Relaxed crystal structures

YbCu2 (Imma), relaxed in r2SCAN:
{"group": "Imma", "cell": {"a": 4.231, "b": 6.793, "c": 7.244}, "sites": [["Yb", "4e", 0, 0.25, 0.0478], ["Cu", "8h", 0, 0.0585, 0.663]]}

Cu3Be2H (I4/mmm), relaxed in r2SCAN:
{"group": "I4/mmm", "cell": {"a": 2.744, "c": 14.108}, "sites": [["Cu", "2a", 0, 0, 0], ["H", "2b", 0, 0, 0.5], ["Be", "4e", 0, 0, 0.3874], ["Cu", "4e", 0, 0, 0.1936]]}

LiCuBe (Imma), relaxed in r2SCAN:
{"group": "Imma", "cell": {"a": 4.497, "b": 4.864, "c": 6.324}, "sites": [["Li", "4e", 0, 0.25, 0.6269], ["Cu", "4a", 0, 0, 0], ["Be", "4c", 0.25, 0.25, 0.25]]}

CaCuH (Cmcm), relaxed in r2SCAN:
{"group": "Cmcm", "cell": {"a": 3.809, "b": 12.2, "c": 4.2}, "sites": [["Ca", "4c", 0, 0.1532, 0.25], ["Cu", "4c", 0, 0.4606, 0.25], ["H", "4c", 0, 0.7577, 0.25]]}

CaCuH (R-3m), relaxed in r2SCAN:
{"group": "R-3m", "cell": {"a": 4.181, "c": 19.349}, "sites": [["Ca", "6c", 0, 0, 0.0924], ["Cu", "6c", 0, 0, 0.3223], ["H", "6c", 0, 0, 0.2194]]}

Cu3Be2H (I-4m2), relaxed in r2SCAN:
{"group": "I-4m2", "cell": {"a": 2.621, "c": 15.715}, "sites": [["Cu", "2a", 0, 0, 0], ["Be", "4e", 0, 0, 0.4152], ["Cu", "4e", 0, 0, 0.1782], ["H", "2c", 0, 0.5, 0.25]]}

Li3Cu2Al (P-3m1), relaxed in r2SCAN:
{"group": "P-3m1", "cell": {"a": 4.177, "c": 5.433}, "sites": [["Al", "1a", 0, 0, 0], ["Cu", "2d", "1/3", "2/3", 0.1323], ["Li", "2d", "1/3", "2/3", 0.6794], ["Li", "1b", 0, 0, 0.5]]}

Cu2Be (P-3m1), relaxed in r2SCAN:
{"group": "P-3m1", "cell": {"a": 3.825, "c": 2.453}, "sites": [["Be", "1a", 0, 0, 0], ["Cu", "2d", "1/3", "2/3", 0.2881]]}
